Relaxed point defects in PbSb2O6 (P-31m)

Each is one defect in a periodic cell, named by the atoms that it adds and removes. Nearby atoms may have rearranged, and its site needn't be the most stable one. Unless it was free, the lattice is the bulk crystal's, which may come from another functional.

Pb in place of one O atom (O47Pb9Sb16, charge -2), loosely relaxed in r2SCAN:
72
Lattice="-5.3178 -9.2108 0 -10.6357 0 0 0 0 -10.8187" pbc="T T T"
Pb -5.981 -9.209 -10.671
Pb -7.98 -4.621 -10.692
Pb -2.66 -4.582 -10.696
Pb -5.264 -0.002 -10.734
Pb -8.378 -0.004 -10.442
O -11.419 -7.456 -9.176
O -6.105 -1.749 -9.172
O -8.518 -9.204 -9.079
O -6.267 -7.427 -9.07
O -8.854 -6.305 -9.079
O -3.633 -6.02 -9.055
O -11.319 -4.64 -9.095
O -5.999 -4.571 -9.098
O -8.961 -3.19 -9.053
O -3.543 -2.89 -9.089
O -11.587 -1.777 -9.07
Sb -13.283 -7.679 -8.076
Sb -7.974 -1.536 -8.07
Sb -7.912 -7.66 -7.962
Sb -10.575 -6.177 -8.032
Sb -5.279 -6.059 -7.989
Sb -10.604 -3.151 -7.985
Sb -5.257 -3.032 -8.035
Sb -2.601 -1.543 -7.966
O -12.238 -6.419 -6.957
O -6.924 -2.803 -6.961
O -9.562 -7.487 -6.897
O -4.291 -7.33 -6.868
O -6.932 -6.322 -6.881
O -4.709 -4.519 -6.857
O -12.264 -2.89 -6.888
O -9.611 -1.89 -6.857
O -4.248 -1.72 -6.898
O -1.936 0.001 -6.892
O -10.038 -4.691 -6.849
O -7.386 -0.002 -6.81
Pb -15.865 -9.209 -5.435
Pb -13.265 -4.69 -5.419
Pb -7.954 -4.524 -5.42
Pb -5.442 0 -5.437
O -11.678 -7.285 -3.965
O -6.353 -1.914 -3.963
O -6.375 -7.492 -3.877
O -3.736 -6.363 -3.892
O -9.016 -6.259 -3.865
O -3.697 -2.946 -3.872
O -9.051 -2.847 -3.89
O -1.048 -1.708 -3.869
O -8.601 -0.001 -3.948
O -3.378 -0.001 -3.944
O -6.007 -4.688 -3.81
O -11.326 -4.519 -3.806
Sb -13.281 -7.655 -2.856
Sb -7.961 -1.557 -2.855
Sb -8.064 -7.664 -2.828
Sb -2.744 -1.547 -2.829
Sb -5.355 -6.221 -2.717
Sb -10.672 -6.058 -2.737
Sb -5.349 -3.152 -2.741
Sb -10.668 -2.989 -2.713
O -7.098 0 -1.976
O -14.919 -7.552 -1.707
O -9.687 -7.41 -1.693
O -12.334 -6.35 -1.668
O -7.013 -2.868 -1.674
O -4.364 -1.808 -1.69
O -9.592 -1.664 -1.697
O -2.214 0 -1.737
O -6.994 -6.457 -1.625
O -4.71 -4.677 -1.613
O -10.03 -4.536 -1.607
O -1.678 -2.763 -1.628

Pb in place of one O atom (O47Pb9Sb16, charge +3, atomic moments summing to 0.7 μB), loosely relaxed in r2SCAN:
72
Lattice="-5.3178 -9.2108 0 -10.6357 0 0 0 0 -10.8187" pbc="T T T"
Pb -7.991 -4.63 -10.817
Pb -2.621 -4.358 -10.805
Pb -13.383 -8.038 -10.721
O -8.998 -2.824 -9.285
O -11.7 -1.867 -9.267
O -3.178 -0.065 -9.267
O -8.986 -6.445 -9.232
O -11.265 -4.652 -9.162
O -5.953 -4.656 -9.222
O -3.679 -2.867 -9.238
O -6.262 -1.712 -9.245
O -6.261 -7.539 -9.139
O -14.231 -6.431 -8.989
O -11.752 -7.461 -8.943
Sb -7.96 -7.725 -8.093
Sb -10.59 -3.088 -8.117
Sb -5.343 -3.095 -8.131
Sb -2.65 -1.602 -8.078
Sb -7.969 -1.509 -8.135
Sb -10.54 -6.121 -8.037
Sb -5.361 -6.148 -8.036
Sb -13.23 -7.447 -7.569
O -9.611 -7.529 -6.994
O -7.009 -6.381 -6.979
O -9.845 -4.577 -7.023
O -4.705 -4.598 -6.99
O -12.231 -2.877 -6.994
O -6.991 -2.822 -7.047
O -4.299 -1.807 -7.009
O -9.657 -1.701 -7.05
O -2.048 -0.057 -6.993
O -12.707 -9.174 -6.875
O -4.363 -7.399 -6.769
O -12.103 -6.177 -6.71
Pb -7.933 -4.597 -5.382
Pb -5.214 -0.108 -5.373
Pb -0.116 -0.107 -5.376
Pb -2.705 -4.417 -5.327
O -8.63 -0.094 -3.974
O -11.596 -7.436 -3.919
O -3.697 -6.343 -3.913
O -8.615 -9.189 -3.786
O -6.332 -7.502 -3.782
O -8.999 -6.286 -3.766
O -5.963 -4.643 -3.786
O -9.064 -2.931 -3.808
O -3.732 -2.814 -3.777
O -6.348 -1.824 -3.831
O -1.072 -1.794 -3.769
O -11.422 -4.621 -3.693
Sb -13.296 -7.729 -3.002
Sb -8.016 -1.602 -2.779
Sb -7.989 -7.625 -2.704
Sb -10.668 -6.158 -2.674
Sb -5.303 -6.168 -2.71
Sb -10.678 -3.096 -2.655
Sb -5.368 -3.114 -2.67
Sb -2.71 -1.527 -2.695
O -7.289 -0.019 -1.809
O -14.89 -7.575 -1.727
O -9.641 -7.477 -1.597
O -12.366 -6.544 -1.608
O -6.924 -6.392 -1.559
O -4.633 -4.639 -1.602
O -7.026 -2.889 -1.6
O -9.654 -1.721 -1.629
O -7.481 -9.208 -1.523
O -10.086 -4.629 -1.522
O -1.656 -2.746 -1.488
O -4.324 -1.803 -1.54
Pb -0.424 -0.246 -0.05
Pb -4.961 -0.146 -0.001

Pb in place of one O atom (O47Pb9Sb16, charge +1, atomic moments summing to 0.8 μB), loosely relaxed in r2SCAN:
72
Lattice="-5.3178 -9.2108 0 -10.6357 0 0 0 0 -10.8187" pbc="T T T"
Pb -8.006 -4.61 -10.758
Pb -4.991 -0.13 -10.767
Pb -2.653 -4.402 -10.726
Pb -13.449 -7.99 -10.606
O -6.215 -1.704 -9.306
O -3.143 -0.041 -9.264
O -8.96 -6.404 -9.214
O -5.976 -4.615 -9.223
O -9.026 -2.955 -9.242
O -3.657 -2.856 -9.224
O -11.68 -1.866 -9.232
O -11.612 -7.53 -9.079
O -6.234 -7.513 -9.138
O -3.618 -6.226 -9.058
O -11.315 -4.676 -9.143
Sb -5.366 -3.04 -8.154
Sb -8.027 -1.425 -8.204
Sb -7.928 -7.69 -8.091
Sb -10.59 -6.186 -8.062
Sb -10.601 -3.137 -8.081
Sb -2.64 -1.583 -8.068
Sb -5.32 -6.094 -8.046
Sb -13.286 -7.689 -7.633
O -7.033 -2.799 -7.12
O -9.59 -7.55 -7.011
O -7.005 -6.319 -7.002
O -9.929 -4.658 -6.981
O -4.744 -4.517 -6.977
O -12.27 -2.897 -6.985
O -9.68 -1.785 -6.997
O -4.309 -1.749 -7.032
O -2.007 -0.036 -6.997
O -12.161 -6.329 -6.806
O -4.395 -7.285 -6.725
O -7.323 -0.062 -6.641
Pb -7.934 -4.533 -5.462
Pb -2.71 -4.533 -5.398
Pb -5.273 -0.09 -5.415
Pb -0.055 -0.094 -5.417
O -11.612 -7.428 -3.91
O -3.688 -6.351 -3.893
O -8.641 -0.084 -3.915
O -8.581 -9.196 -3.785
O -6.333 -7.497 -3.801
O -8.994 -6.288 -3.782
O -5.959 -4.642 -3.804
O -9.046 -2.915 -3.794
O -3.698 -2.848 -3.791
O -6.347 -1.829 -3.834
O -1.042 -1.77 -3.771
O -11.396 -4.609 -3.719
Sb -13.29 -7.724 -2.946
Sb -7.988 -7.633 -2.713
Sb -5.311 -6.172 -2.72
Sb -10.662 -6.15 -2.687
Sb -10.669 -3.087 -2.659
Sb -5.349 -3.117 -2.687
Sb -7.997 -1.594 -2.75
Sb -2.696 -1.534 -2.703
O -7.279 -0.016 -1.765
O -14.913 -7.565 -1.721
O -9.637 -7.465 -1.607
O -12.351 -6.511 -1.61
O -6.926 -6.401 -1.571
O -4.645 -4.647 -1.609
O -7.002 -2.891 -1.6
O -4.319 -1.803 -1.569
O -9.64 -1.731 -1.605
O -10.078 -4.622 -1.536
O -1.643 -2.747 -1.5
O -2.15 -0.001 -1.519
Pb -0.426 -0.25 -0.029

Pb in place of one O atom (O47Pb9Sb16, charge -1, atomic moments summing to 0.6 μB), loosely relaxed in r2SCAN:
72
Lattice="-5.3178 -9.2108 0 -10.6357 0 0 0 0 -10.8187" pbc="T T T"
Pb -6.03 -9.2 -10.691
Pb -7.986 -4.616 -10.709
Pb -2.668 -4.589 -10.713
Pb -5.102 0.001 -10.733
Pb -8.412 -0.018 -10.48
O -8.422 -9.204 -9.181
O -11.458 -7.515 -9.21
O -6.138 -1.689 -9.202
O -6.271 -7.401 -9.106
O -8.887 -6.343 -9.131
O -3.65 -6.034 -9.078
O -11.328 -4.667 -9.125
O -6.003 -4.541 -9.128
O -8.977 -3.178 -9.075
O -3.569 -2.853 -9.136
O -11.584 -1.795 -9.102
Sb -13.325 -7.686 -8.074
Sb -10.601 -6.211 -8.077
Sb -5.278 -2.997 -8.077
Sb -8.009 -1.532 -8.057
Sb -7.905 -7.65 -7.991
Sb -5.287 -6.025 -8.008
Sb -10.611 -3.184 -8.004
Sb -2.588 -1.551 -7.994
O -9.576 -7.529 -6.956
O -12.248 -6.429 -6.985
O -6.927 -2.795 -6.981
O -4.256 -1.678 -6.955
O -7.253 -9.207 -6.932
O -4.327 -7.315 -6.875
O -6.95 -6.299 -6.911
O -10.034 -4.729 -6.886
O -4.703 -4.481 -6.892
O -12.276 -2.908 -6.914
O -9.643 -1.91 -6.857
O -12.721 -9.209 -6.795
Pb -10.758 -9.209 -5.449
Pb -13.273 -4.691 -5.428
Pb -7.963 -4.523 -5.429
Pb -10.548 0.001 -5.437
O -11.658 -7.308 -3.935
O -3.73 -6.368 -3.87
O -9.045 -2.845 -3.864
O -6.333 -1.892 -3.933
O -8.576 -0.001 -3.928
O -3.357 -0.001 -3.892
O -6.363 -7.513 -3.834
O -9.003 -6.262 -3.836
O -6.011 -4.694 -3.786
O -11.327 -4.515 -3.781
O -3.682 -2.945 -3.841
O -1.036 -1.689 -3.824
Sb -13.271 -7.655 -2.839
Sb -8.053 -7.661 -2.793
Sb -7.948 -1.556 -2.84
Sb -2.733 -1.55 -2.793
Sb -5.342 -6.224 -2.692
Sb -10.667 -6.058 -2.719
Sb -5.344 -3.154 -2.724
Sb -10.655 -2.988 -2.685
O -12.454 -9.209 -1.872
O -14.901 -7.559 -1.675
O -9.675 -7.409 -1.662
O -12.326 -6.355 -1.651
O -7.004 -2.861 -1.655
O -4.353 -1.809 -1.661
O -9.57 -1.658 -1.665
O -6.972 -6.481 -1.581
O -4.703 -4.676 -1.595
O -10.025 -4.54 -1.587
O -1.655 -2.737 -1.581
O -2.251 0 -1.643

Pb in place of one Sb atom (O48Pb9Sb15, charge -3), loosely relaxed in r2SCAN:
72
Lattice="-5.3178 -9.2108 0 -10.6357 0 0 0 0 -10.8187" pbc="T T T"
Pb -10.637 -9.206 -10.751
Pb -5.396 -9.133 -10.723
Pb -13.333 -4.706 -10.72
Pb -7.87 -4.59 -10.725
O -6.64 -7.67 -9.444
O -13.973 -6.481 -9.387
O -5.977 -4.252 -9.444
O -11.539 -7.555 -9.187
O -9.016 -6.315 -9.199
O -11.293 -4.601 -9.213
O -8.986 -2.865 -9.22
O -3.622 -2.838 -9.219
O -11.63 -1.738 -9.215
O -6.304 -1.601 -9.196
O -3.444 -0.054 -9.188
O -8.644 -0.035 -9.186
Sb -13.234 -7.713 -8.097
Sb -8.043 -7.711 -8.117
Sb -10.641 -6.151 -8.114
Pb -5.328 -6.15 -8.104
Sb -10.634 -3.071 -8.116
Sb -5.309 -3.003 -8.133
Sb -7.966 -1.535 -8.117
Sb -2.664 -1.53 -8.119
O -9.751 -7.566 -7.048
O -12.251 -6.328 -7.014
O -9.984 -4.603 -7.017
O -12.286 -2.869 -7.018
O -7.002 -2.868 -7.046
O -9.627 -1.754 -7.01
O -4.329 -1.608 -7.047
O -7.19 -0.063 -7.038
O -1.995 -0.038 -7.036
O -14.643 -7.671 -6.778
O -7.319 -6.51 -6.789
O -4.609 -4.253 -6.84
Pb -15.882 -9.14 -5.502
Pb -7.957 -4.707 -5.506
Pb -2.756 -4.585 -5.506
Pb -5.312 -0.006 -5.481
O -13.938 -9.21 -3.812
O -11.648 -7.453 -3.803
O -6.322 -7.463 -3.805
O -8.986 -6.358 -3.816
O -3.667 -6.348 -3.801
O -11.271 -4.607 -3.812
O -5.961 -4.61 -3.808
O -3.679 -2.85 -3.82
O -8.999 -2.85 -3.815
O -11.651 -1.76 -3.811
O -6.339 -1.753 -3.802
O -3.292 -0.005 -3.802
Sb -13.294 -7.678 -2.704
Sb -7.975 -7.678 -2.707
Sb -10.636 -6.129 -2.705
Sb -5.317 -6.141 -2.708
Sb -10.639 -3.074 -2.703
Sb -5.322 -3.07 -2.707
Sb -7.995 -1.546 -2.704
Sb -2.65 -1.546 -2.704
O -9.623 -7.457 -1.609
O -4.312 -7.461 -1.605
O -12.281 -6.367 -1.59
O -6.963 -6.354 -1.609
O -10.003 -4.607 -1.596
O -4.674 -4.609 -1.611
O -6.968 -2.861 -1.596
O -1.649 -2.858 -1.595
O -9.627 -1.761 -1.593
O -4.303 -1.759 -1.607
O -7.345 -0.007 -1.609
O -2.02 -0.001 -1.596

Pb in place of one Sb atom (O48Pb9Sb15, charge -2, atomic moments summing to 0.9 μB), loosely relaxed in r2SCAN:
72
Lattice="-5.3178 -9.2108 0 -10.6357 0 0 0 0 -10.8187" pbc="T T T"
Pb -5.367 -9.16 -10.752
Pb -13.319 -4.672 -10.753
Pb -7.908 -4.595 -10.754
Pb -5.319 0.001 -10.776
O -6.534 -7.618 -9.358
O -5.992 -4.353 -9.358
O -14.062 -6.439 -9.337
O -11.565 -7.526 -9.201
O -9.007 -6.332 -9.208
O -11.291 -4.603 -9.213
O -8.987 -2.865 -9.219
O -3.642 -2.84 -9.219
O -11.635 -1.739 -9.214
O -6.312 -1.639 -9.202
O -8.63 -0.027 -9.203
O -3.401 -0.041 -9.2
Sb -13.242 -7.706 -8.108
Sb -8.028 -7.707 -8.115
Sb -10.636 -6.147 -8.115
Pb -5.32 -6.143 -8.114
Sb -10.635 -3.072 -8.115
Sb -5.318 -3.011 -8.122
Sb -7.973 -1.535 -8.115
Sb -2.663 -1.534 -8.115
O -9.71 -7.532 -7.031
O -12.255 -6.341 -7.011
O -9.981 -4.603 -7.016
O -12.289 -2.873 -7.017
O -6.997 -2.857 -7.026
O -9.632 -1.747 -7.011
O -4.323 -1.649 -7.03
O -7.233 -0.044 -7.029
O -2.01 -0.032 -7.021
O -14.74 -7.62 -6.87
O -7.205 -6.458 -6.871
O -4.63 -4.354 -6.892
Pb -15.909 -9.159 -5.476
Pb -7.957 -4.675 -5.478
Pb -2.727 -4.595 -5.476
Pb -5.316 -0.003 -5.454
O -11.649 -7.456 -3.808
O -6.327 -7.462 -3.809
O -8.986 -6.356 -3.815
O -3.669 -6.351 -3.805
O -11.277 -4.607 -3.813
O -5.963 -4.61 -3.806
O -8.994 -2.855 -3.815
O -3.675 -2.854 -3.819
O -6.334 -1.751 -3.804
O -1.012 -1.754 -3.812
O -8.62 0 -3.815
O -3.297 -0.005 -3.803
Sb -13.295 -7.679 -2.705
Sb -7.977 -7.678 -2.706
Sb -10.638 -6.133 -2.706
Sb -5.319 -6.143 -2.706
Sb -10.637 -3.073 -2.705
Sb -5.32 -3.071 -2.707
Sb -7.99 -1.544 -2.706
Sb -2.651 -1.544 -2.705
O -9.627 -7.461 -1.608
O -4.313 -7.467 -1.605
O -12.285 -6.364 -1.593
O -6.965 -6.356 -1.603
O -10 -4.608 -1.599
O -4.674 -4.61 -1.607
O -12.285 -2.86 -1.598
O -6.967 -2.862 -1.596
O -9.627 -1.759 -1.595
O -4.303 -1.757 -1.604
O -7.341 -0.007 -1.608
O -2.018 -0.001 -1.597

Sb in place of one O atom (O47Pb8Sb17, charge +1), loosely relaxed in r2SCAN:
72
Lattice="-5.3178 -9.2108 0 -10.6357 0 0 0 0 -10.8187" pbc="T T T"
Pb -6.291 -9.176 -10.757
Pb -7.937 -4.699 -10.779
Pb -2.625 -4.511 -10.781
Pb -4.996 -0.001 -10.794
Sb -8.705 -0.024 -10.435
O -11.45 -7.47 -9.271
O -6.12 -1.729 -9.256
O -8.376 -9.199 -9.187
O -6.268 -7.377 -9.154
O -11.257 -4.657 -9.163
O -5.925 -4.542 -9.161
O -8.859 -6.364 -9.134
O -3.57 -6.047 -9.131
O -8.889 -3.167 -9.128
O -3.533 -2.824 -9.143
O -11.566 -1.797 -9.149
Sb -13.221 -7.61 -8.252
Sb -7.894 -1.614 -8.239
Sb -10.544 -6.187 -8.087
Sb -5.241 -6.045 -8.062
Sb -10.561 -3.158 -8.065
Sb -5.208 -3.017 -8.084
Sb -7.863 -7.64 -7.973
Sb -2.538 -1.55 -7.981
O -14.891 -7.459 -7.087
O -9.56 -1.768 -7.073
O -7.377 -0.004 -7.144
O -9.553 -7.533 -6.961
O -12.202 -6.446 -7.024
O -6.873 -2.782 -7.021
O -4.221 -1.674 -6.958
O -7.181 -9.201 -6.934
O -6.871 -6.309 -6.91
O -9.975 -4.681 -6.923
O -4.634 -4.528 -6.925
O -12.192 -2.888 -6.918
Pb -10.793 -9.209 -5.468
Pb -10.475 -0.002 -5.458
Pb -13.254 -4.685 -5.431
Pb -7.949 -4.525 -5.43
O -3.417 -0.005 -3.975
O -6.375 -7.501 -3.898
O -9.055 -6.263 -3.881
O -3.74 -2.95 -3.888
O -1.049 -1.707 -3.889
O -11.668 -7.433 -3.765
O -3.72 -6.387 -3.836
O -6.044 -4.658 -3.788
O -11.353 -4.556 -3.785
O -9.039 -2.822 -3.835
O -6.345 -1.773 -3.766
O -8.476 0 -3.721
Sb -8.079 -7.657 -2.888
Sb -2.76 -1.564 -2.886
Sb -13.312 -7.613 -2.681
Sb -5.376 -6.209 -2.723
Sb -10.674 -6.067 -2.692
Sb -5.356 -3.149 -2.697
Sb -10.689 -3.006 -2.716
Sb -7.991 -1.598 -2.684
O -9.66 -7.423 -1.671
O -4.339 -1.803 -1.67
O -2.31 -0.006 -1.746
O -4.345 -7.519 -1.627
O -7.013 -6.497 -1.641
O -12.321 -6.324 -1.563
O -4.718 -4.679 -1.603
O -10.031 -4.539 -1.598
O -7.004 -2.895 -1.569
O -1.7 -2.739 -1.648
O -9.652 -1.701 -1.617
O -7.426 -0.003 -1.324

Sb in place of one O atom (O47Pb8Sb17, charge +3), loosely relaxed in r2SCAN:
72
Lattice="-5.3178 -9.2108 0 -10.6357 0 0 0 0 -10.8187" pbc="T T T"
Pb -7.939 -4.523 -10.816
Pb -2.758 -4.15 -10.792
Pb -5.035 -0.253 -10.794
Sb -13.296 -7.609 -10.645
O -11.532 -7.339 -9.626
O -3.612 -6.237 -9.4
O -8.506 -9.169 -9.292
O -6.24 -7.466 -9.267
O -8.925 -6.258 -9.304
O -11.352 -4.556 -9.252
O -3.773 -2.641 -9.255
O -5.932 -4.536 -9.225
O -1.051 -1.757 -9.175
O -9.008 -2.736 -9.066
O -6.437 -1.668 -8.893
Sb -10.644 -6.147 -8.277
Sb -7.933 -7.59 -8.196
Sb -5.26 -6.11 -8.193
Sb -10.711 -3.099 -8.056
Sb -2.681 -1.456 -8.053
Sb -5.293 -3.076 -8.03
Sb -13.339 -7.989 -7.739
Sb -7.974 -1.809 -7.658
O -9.656 -7.508 -7.205
O -12.21 -6.553 -7.08
O -6.925 -6.294 -7.089
O -4.489 -4.621 -7.109
O -7.376 -9.123 -7.01
O -10.074 -4.675 -7.042
O -1.73 -2.839 -6.985
O -4.364 -7.362 -6.922
O -4.309 -1.73 -6.937
O -6.888 -3.135 -6.788
O -9.732 -1.856 -6.794
O -7.45 -0.271 -6.518
Pb -10.478 -9.164 -5.362
Pb -13.24 -4.629 -5.413
Pb -5.497 -9.193 -5.341
Pb -8.041 -4.84 -5.335
O -3.773 -6.376 -3.886
O -8.707 -0.108 -3.897
O -11.692 -7.392 -3.81
O -6.013 -4.629 -3.815
O -8.936 -2.981 -3.774
O -3.619 -2.911 -3.849
O -11.589 -1.806 -3.809
O -6.268 -1.726 -3.843
O -3.244 -0.022 -3.78
O -6.4 -7.472 -3.745
O -9.075 -6.419 -3.696
O -11.372 -4.66 -3.647
Sb -13.394 -7.743 -2.93
Sb -5.296 -3.093 -2.767
Sb -7.941 -1.583 -2.755
Sb -2.61 -1.584 -2.752
Sb -5.378 -6.14 -2.685
Sb -10.579 -3.126 -2.667
Sb -8.022 -7.692 -2.611
Sb -10.696 -6.193 -2.567
O -12.64 -9.176 -1.741
O -14.954 -7.517 -1.643
O -4.666 -4.623 -1.635
O -6.898 -2.826 -1.613
O -4.211 -1.863 -1.61
O -9.564 -1.786 -1.599
O -9.706 -7.581 -1.517
O -12.473 -6.501 -1.483
O -7.004 -6.359 -1.527
O -10.027 -4.669 -1.491
O -12.179 -2.741 -1.526
O -2.073 -0.044 -1.537
Pb -0.268 -0.251 -0.081

Sb in place of one O atom (O47Pb8Sb17, charge +5), loosely relaxed in r2SCAN:
72
Lattice="-5.3178 -9.2108 0 -10.6357 0 0 0 0 -10.8187" pbc="T T T"
Pb -7.937 -4.656 -10.816
Pb -13.257 -4.553 -10.814
Pb -1.067 -0.001 -10.568
O -8.352 -9.209 -9.253
O -14.332 -6.465 -9.266
O -9.021 -2.733 -9.268
O -11.686 -7.445 -9.182
O -8.935 -6.418 -9.209
O -11.268 -4.604 -9.199
O -5.944 -4.603 -9.201
O -3.617 -2.78 -9.211
O -6.363 -1.763 -9.178
O -6.339 -7.438 -9.112
O -11.65 -1.762 -9.098
Sb -10.564 -6.135 -8.135
Sb -5.308 -6.102 -8.068
Sb -10.624 -3.11 -8.063
Sb -5.241 -3.075 -8.132
Sb -7.952 -7.643 -7.967
Sb -13.241 -7.443 -7.97
Sb -7.921 -1.774 -7.968
Sb -2.634 -1.564 -7.963
O -7.547 -0.003 -7.308
O -9.86 -4.625 -7.054
O -4.539 -4.591 -7.056
O -9.639 -7.498 -6.987
O -4.283 -7.412 -6.955
O -4.316 -1.721 -6.978
O -7.352 -9.208 -6.895
O -12.162 -6.274 -6.906
O -6.921 -6.329 -6.906
O -12.241 -2.884 -6.904
O -6.843 -2.949 -6.907
O -9.589 -1.82 -6.939
Pb -7.963 -4.653 -5.357
Pb -2.645 -4.558 -5.358
Pb -5.257 0 -5.389
Pb -0.005 0.001 -5.372
O -11.518 -7.329 -3.899
O -6.198 -1.87 -3.895
O -8.373 0.001 -3.942
O -8.717 -9.208 -3.789
O -3.776 -6.444 -3.81
O -8.957 -6.242 -3.751
O -3.642 -2.957 -3.759
O -9.097 -2.762 -3.809
O -6.361 -7.619 -3.687
O -6 -4.743 -3.748
O -11.321 -4.465 -3.744
O -1.038 -1.582 -3.679
Sb -13.158 -7.612 -2.911
Sb -7.841 -1.598 -2.909
Sb -8.085 -7.652 -2.692
Sb -10.629 -5.987 -2.676
Sb -5.31 -3.222 -2.68
Sb -2.769 -1.555 -2.692
Sb -5.362 -6.26 -2.645
Sb -10.68 -2.95 -2.643
O -12.326 -6.311 -1.674
O -7.01 -2.908 -1.68
O -14.75 -7.73 -1.598
O -9.697 -7.344 -1.566
O -4.672 -4.76 -1.551
O -4.378 -1.871 -1.564
O -9.424 -1.482 -1.591
O -7.252 0.001 -1.632
O -6.931 -6.538 -1.459
O -9.992 -4.45 -1.546
O -1.617 -2.675 -1.462
O -2.482 0.001 -1.457
Sb -14.157 -9.209 -0.351
Pb -5.019 -0.003 -0.005

Sb in place of one O atom (O47Pb8Sb17, charge -1), loosely relaxed in r2SCAN:
72
Lattice="-5.3178 -9.2108 0 -10.6357 0 0 0 0 -10.8187" pbc="T T T"
Pb -5.298 0 -10.766
Pb -5.994 -9.203 -10.748
Pb -13.267 -4.568 -10.746
Pb -7.95 -4.636 -10.744
Sb -8.431 -0.008 -10.229
O -11.445 -7.402 -9.171
O -6.12 -1.796 -9.159
O -8.508 -9.207 -9.132
O -6.272 -7.421 -9.119
O -8.862 -6.302 -9.094
O -3.586 -6.052 -9.055
O -11.276 -4.619 -9.108
O -5.955 -4.587 -9.107
O -3.544 -2.897 -9.096
O -11.584 -1.776 -9.116
O -8.907 -3.16 -9.05
Sb -13.233 -7.624 -8.123
Sb -7.915 -1.59 -8.115
Sb -7.91 -7.663 -7.994
Sb -10.552 -6.141 -8.018
Sb -5.266 -6.091 -8.01
Sb -10.585 -3.118 -8.008
Sb -5.229 -3.067 -8.016
Sb -2.59 -1.54 -7.995
O -14.895 -7.417 -6.956
O -7.338 0 -6.983
O -7.257 -9.207 -6.919
O -9.558 -7.485 -6.914
O -12.218 -6.403 -6.946
O -6.907 -6.353 -6.895
O -10.01 -4.644 -6.854
O -4.681 -4.568 -6.858
O -12.227 -2.856 -6.897
O -6.899 -2.818 -6.944
O -9.571 -1.805 -6.943
O -4.233 -1.728 -6.908
Pb -13.254 -4.669 -5.395
Pb -7.943 -4.543 -5.395
Pb -10.566 -0.001 -5.43
Pb -5.442 0.001 -5.429
O -6.396 -7.493 -3.865
O -11.689 -7.308 -3.928
O -3.741 -6.365 -3.873
O -3.72 -2.946 -3.856
O -9.058 -2.842 -3.871
O -6.365 -1.892 -3.925
O -1.071 -1.71 -3.856
O -8.594 0 -3.944
O -3.404 0 -3.941
O -9.037 -6.26 -3.849
O -6.026 -4.687 -3.789
O -11.34 -4.522 -3.787
Sb -13.301 -7.665 -2.819
Sb -8.085 -7.664 -2.821
Sb -7.98 -1.545 -2.819
Sb -2.766 -1.548 -2.822
Sb -5.366 -6.223 -2.705
Sb -10.692 -6.063 -2.717
Sb -5.371 -3.149 -2.721
Sb -10.679 -2.989 -2.701
O -12.462 -9.209 -1.903
O -14.953 -7.563 -1.685
O -9.706 -7.421 -1.675
O -7.032 -2.87 -1.65
O -4.383 -1.799 -1.673
O -9.626 -1.656 -1.677
O -2.269 -0.002 -1.721
O -7.012 -6.463 -1.614
O -12.351 -6.348 -1.645
O -4.726 -4.675 -1.596
O -10.046 -4.539 -1.59
O -1.698 -2.76 -1.619

Sb in place of one O atom (O47Pb8Sb17, charge +2, atomic moments summing to 0.8 μB), loosely relaxed in r2SCAN:
72
Lattice="-5.3178 -9.2108 0 -10.6357 0 0 0 0 -10.8187" pbc="T T T"
Pb -7.974 -4.522 -10.781
Pb -2.753 -4.155 -10.791
Pb -5.036 -0.261 -10.785
Sb -13.291 -7.587 -10.514
O -11.479 -7.346 -9.615
O -3.649 -6.136 -9.446
O -8.486 -9.19 -9.284
O -8.901 -6.281 -9.275
O -3.764 -2.676 -9.255
O -6.213 -7.494 -9.233
O -11.385 -4.609 -9.206
O -5.965 -4.55 -9.24
O -1.068 -1.803 -9.177
O -9.071 -2.906 -9.141
O -6.37 -1.687 -9.095
Sb -7.915 -7.623 -8.173
Sb -10.618 -6.167 -8.244
Sb -5.266 -6.087 -8.191
Sb -5.35 -3.045 -8.079
Sb -2.687 -1.495 -8.05
Sb -10.715 -3.139 -8.045
Sb -8.058 -1.647 -7.91
Sb -13.308 -7.944 -7.625
O -9.647 -7.551 -7.194
O -6.934 -6.297 -7.084
O -4.564 -4.576 -7.096
O -7.355 -9.165 -7.002
O -12.166 -6.488 -7.006
O -10.05 -4.703 -7.018
O -1.754 -2.886 -6.982
O -4.342 -1.717 -6.97
O -4.366 -7.303 -6.882
O -6.992 -2.994 -6.947
O -9.759 -1.898 -6.828
O -7.42 -0.188 -6.444
Pb -10.528 -9.19 -5.368
Pb -8.021 -4.72 -5.407
Pb -13.279 -4.631 -5.413
Pb -0.121 -0.047 -5.36
O -3.619 -2.89 -3.855
O -6.37 -7.481 -3.759
O -11.693 -7.416 -3.779
O -3.737 -6.389 -3.845
O -5.98 -4.634 -3.822
O -8.943 -2.971 -3.771
O -11.586 -1.804 -3.819
O -6.277 -1.744 -3.833
O -8.708 -0.105 -3.841
O -3.231 -0.012 -3.789
O -9.061 -6.384 -3.722
O -11.379 -4.66 -3.655
Sb -13.381 -7.752 -2.852
Sb -5.287 -3.103 -2.76
Sb -2.608 -1.566 -2.755
Sb -5.36 -6.15 -2.681
Sb -10.586 -3.127 -2.67
Sb -7.941 -1.59 -2.73
Sb -8.007 -7.673 -2.643
Sb -10.684 -6.194 -2.577
O -12.632 -9.209 -1.694
O -14.958 -7.52 -1.608
O -4.648 -4.626 -1.633
O -6.894 -2.847 -1.611
O -4.206 -1.865 -1.61
O -9.568 -1.804 -1.582
O -9.677 -7.56 -1.537
O -6.989 -6.361 -1.544
O -10.046 -4.664 -1.492
O -12.18 -2.728 -1.537
O -2.06 -0.03 -1.55
O -12.445 -6.522 -1.442
Pb -0.274 -0.264 -0.068
